Relaxed surfaces of ZrFe3Al4Co8 (I4/mmm)

Miller indices refer to the conventional cell with roughly a = 5.8 Å, c = 11.5 Å. A slab's termination, or an adsorbate's site, needn't be the most stable one. Unless it was free, the lattice is the bulk crystal's, which may come from another functional.

A (110) slab (12 Al, 24 Co, 9 Fe and 3 Zr atoms, net moment 52 μB), relaxed in r2SCAN with the first 16 atoms held:
48
Lattice="7.0618 0 0 -2.3592 6.6561 0 0 0 25.2455" pbc="T T F"
Fe 0 0 11.575
Co 2.354 0.76 11.575
Al 4.695 1.672 11.575
Co -0.07 2.473 11.575
Zr 2.351 3.328 11.575
Co 4.773 4.183 11.575
Al 0.008 4.984 11.575
Co 2.348 5.896 11.575
Fe 3.531 0 13.612
Co 5.849 0.857 13.554
Al 1.176 1.664 13.612
Fe -1.18 3.328 13.612
Al 3.527 4.992 13.612
Co -1.147 5.8 13.554
Co 3.564 2.471 13.671
Co 1.139 4.185 13.671
Zr 0 0 7.247
Al 4.695 1.672 7.481
Al 0.007 4.984 7.481
Co 2.423 0.823 7.608
Co -0.033 2.559 7.608
Fe 2.351 3.328 7.628
Co 4.736 4.097 7.608
Co 2.28 5.833 7.608
Co 5.871 0.841 9.534
Al 1.145 1.621 9.537
Co 3.564 2.471 9.496
Co 1.139 4.185 9.496
Al 3.558 5.036 9.537
Co -1.168 5.815 9.534
Fe 3.531 0 9.569
Fe -1.18 3.328 9.569
Co 2.418 0.863 15.638
Al 4.715 1.658 15.649
Co 0.005 2.567 15.638
Co 4.697 4.089 15.638
Al -0.013 4.998 15.649
Co 2.285 5.794 15.638
Zr 0 0 15.714
Fe 2.351 3.328 15.659
Fe 3.531 0 17.547
Fe -1.18 3.328 17.547
Co 3.543 2.486 17.644
Co 1.16 4.17 17.644
Al 1.209 1.712 17.727
Al 3.493 4.944 17.727
Co 5.84 0.863 17.788
Co -1.137 5.793 17.788

A (102) slab (24 Al, 48 Co, 18 Fe and 6 Zr atoms, net moment 105 μB), relaxed in r2SCAN:
96
Lattice="5.7628 0 0 0 16.3063 0 0 0 25.3099" pbc="T T F"
Zr 2.881 2.028 7.314
Al 0 6.14 7.473
Co 1.502 8.177 7.456
Co 4.261 8.177 7.456
Al 0 10.271 7.539
Al 0 14.197 7.501
Al 0 2.041 7.622
Co 1.365 4.143 7.626
Co 4.397 4.143 7.626
Co 1.468 12.253 7.614
Co 4.295 12.253 7.614
Fe 2.881 6.09 7.697
Fe 2.881 10.238 7.719
Fe 2.881 14.292 7.714
Co 1.352 16.228 7.653
Co 4.41 16.228 7.653
Zr 0 8.16 9.531
Fe 0 0.013 9.638
Al 2.881 0.05 9.595
Co 1.449 2.037 9.582
Co 4.314 2.037 9.582
Al 2.881 4.016 9.553
Fe 0 4.077 9.614
Co 1.475 6.046 9.606
Co 4.288 6.046 9.606
Al 2.881 8.156 9.608
Co 1.474 10.272 9.617
Co 4.289 10.272 9.617
Fe 0 12.252 9.598
Al 2.881 12.271 9.616
Co 1.381 14.289 9.569
Co 4.381 14.289 9.569
Fe 2.881 2.045 11.627
Al 0 2.062 11.59
Co 1.489 4.082 11.561
Co 4.274 4.082 11.561
Al 0 6.133 11.641
Fe 2.881 6.119 11.633
Al 0 10.181 11.647
Fe 2.881 10.206 11.649
Co 1.398 12.185 11.639
Co 4.365 12.185 11.639
Co 1.406 0.077 11.655
Co 4.357 0.077 11.655
Co 1.474 8.164 11.676
Co 4.289 8.164 11.676
Al 0 14.285 11.669
Zr 2.881 14.293 11.657
Al 2.881 4.078 13.641
Co 1.407 10.2 13.634
Co 4.356 10.2 13.634
Fe 0 0.012 13.683
Co 1.476 1.98 13.655
Co 4.287 1.98 13.655
Zr 0 4.07 13.653
Co 1.484 6.179 13.671
Co 4.279 6.179 13.671
Fe 0 8.157 13.661
Al 2.881 8.182 13.663
Fe 0 12.244 13.677
Al 2.881 12.23 13.669
Co 1.393 14.281 13.749
Co 4.37 14.281 13.749
Al 2.881 16.301 13.72
Co 1.433 0.02 15.728
Co 4.33 0.02 15.728
Al 0 2.007 15.715
Fe 2.881 2.044 15.672
Co 1.5 4.074 15.741
Co 4.263 4.074 15.741
Al 0 6.093 15.694
Fe 2.881 6.111 15.712
Co 1.408 8.091 15.693
Co 4.355 8.091 15.693
Al 0 10.207 15.702
Co 1.406 12.317 15.704
Co 4.356 12.317 15.704
Fe 2.881 14.286 15.696
Zr 2.881 10.204 15.778
Al 0 14.348 15.757
Fe 0 4.072 17.596
Fe 0 8.126 17.591
Fe 0 12.273 17.613
Al 2.881 0.016 17.688
Co 1.529 2.135 17.657
Co 4.234 2.135 17.657
Co 1.413 6.111 17.695
Co 4.35 6.111 17.695
Co 1.516 14.22 17.684
Co 4.247 14.22 17.684
Al 2.881 4.166 17.809
Al 2.881 8.092 17.771
Al 2.881 12.223 17.837
Co 1.379 10.186 17.854
Co 4.383 10.186 17.854
Zr 0 0.029 17.996

A (103) slab (16 Al, 32 Co, 12 Fe and 4 Zr atoms, net moment 70.8 μB), relaxed in r2SCAN with the first 24 atoms held:
64
Lattice="5.7628 0 0 -2.8814 10.3916 0 0 0 27.3357" pbc="T T F"
Co 1.4 3.541 11.427
Co 4.363 3.541 11.427
Al 0 5.598 11.84
Zr 2.881 5.598 11.84
Co -1.4 7.655 12.252
Co 1.4 7.655 12.252
Fe 2.881 9.595 12.639
Al 0 9.603 12.651
Co 1.4 1.213 12.981
Co 4.363 1.213 12.981
Fe 0 3.201 13.439
Al 2.881 3.201 13.439
Co -1.4 5.189 13.897
Co 1.4 5.189 13.897
Fe 0 7.198 14.238
Al 2.881 7.19 14.226
Co -1.482 9.139 14.626
Co 1.482 9.139 14.626
Al 0 0.804 15.038
Zr 2.881 0.804 15.038
Co 1.4 2.861 15.45
Co 4.363 2.861 15.45
Al 0 4.81 15.85
Fe 2.881 4.802 15.838
Co 1.34 4.146 7.62
Co 4.423 4.146 7.62
Al 0 6.224 7.771
Fe 2.881 6.282 7.942
Co -1.339 8.261 8.284
Co 1.339 8.261 8.284
Zr 0 0.04 8.39
Al 0 10.364 8.677
Co 1.549 2.075 9.008
Co 4.213 2.075 9.008
Fe 0 3.974 9.514
Al 2.881 4.02 9.49
Co -1.397 6.013 9.786
Co 1.397 6.013 9.786
Al 2.881 8.035 10.219
Fe 0 7.994 10.264
Co -1.448 9.995 10.619
Co 1.448 9.995 10.619
Al 0 1.571 10.963
Fe 2.881 1.595 11.044
Co -1.442 6.785 16.24
Co 1.442 6.785 16.24
Al 0 8.748 16.628
Fe 2.881 8.786 16.578
Co 1.388 0.376 17.078
Co 4.375 0.376 17.078
Fe 0 2.365 17.41
Al 2.881 2.392 17.39
Co 1.456 4.352 17.833
Co 4.307 4.352 17.833
Al 2.881 6.385 18.195
Zr 0 6.449 18.497
Co -1.579 8.498 18.542
Co 1.579 8.498 18.542
Fe 0 10.353 18.893
Al 0 0.078 19.126
Co 1.512 1.96 19.343
Co 4.251 1.96 19.343
Fe 2.881 3.904 19.649
Al 0 3.758 19.752

A (101) slab (16 Al, 32 Co, 12 Fe and 4 Zr atoms, net moment 74.6 μB), relaxed in r2SCAN:
64
Lattice="5.7628 0 0 0 12.8945 0 0 0 25.3105" pbc="T T F"
Zr 0 12.835 7.363
Al 2.881 0.005 7.629
Co 1.522 10.948 8.225
Co 4.241 10.948 8.225
Co 1.336 4.713 8.318
Co 4.427 4.713 8.318
Al 2.881 8.899 8.715
Al 0 2.65 8.773
Fe 2.881 2.693 8.841
Fe 0 9.069 8.852
Co 1.413 0.712 9.399
Co 4.35 0.712 9.399
Co 1.397 7.015 9.383
Co 4.366 7.015 9.383
Al 0 11.66 10.041
Al 2.881 5.208 10.144
Fe 2.881 11.635 10.105
Fe 0 5.174 10.194
Co 1.496 9.653 10.621
Co 4.267 9.653 10.621
Co 1.418 3.212 10.681
Co 4.344 3.212 10.681
Al 2.881 1.296 11.341
Al 0 7.724 11.288
Fe 2.881 7.716 11.308
Fe 0 1.312 11.376
Co 1.469 12.325 11.987
Co 4.293 12.325 11.987
Co 1.407 5.879 12.064
Co 4.356 5.879 12.064
Zr 0 10.314 12.612
Al 2.881 10.323 12.627
Al 0 3.868 12.684
Zr 2.881 3.877 12.698
Co 1.474 8.312 13.246
Co 4.288 8.312 13.246
Co 1.412 1.866 13.324
Co 4.351 1.866 13.324
Fe 2.881 12.879 13.934
Al 0 0 13.97
Fe 0 6.475 14.002
Al 2.881 6.467 14.023
Co 1.463 10.979 14.629
Co 4.3 10.979 14.629
Co 1.386 4.538 14.69
Co 4.377 4.538 14.69
Fe 2.881 9.017 15.116
Fe 0 2.556 15.206
Al 0 8.983 15.166
Al 2.881 2.53 15.269
Co 1.468 0.584 15.911
Co 4.294 0.584 15.911
Co 1.484 7.176 15.928
Co 4.278 7.176 15.928
Fe 2.881 5.122 16.458
Fe 0 11.498 16.47
Al 2.881 11.541 16.537
Al 0 5.292 16.595
Co 1.545 9.477 16.992
Co 4.217 9.477 16.992
Co 1.359 3.243 17.085
Co 4.403 3.243 17.085
Al 0 1.292 17.681
Zr 2.881 1.355 17.948
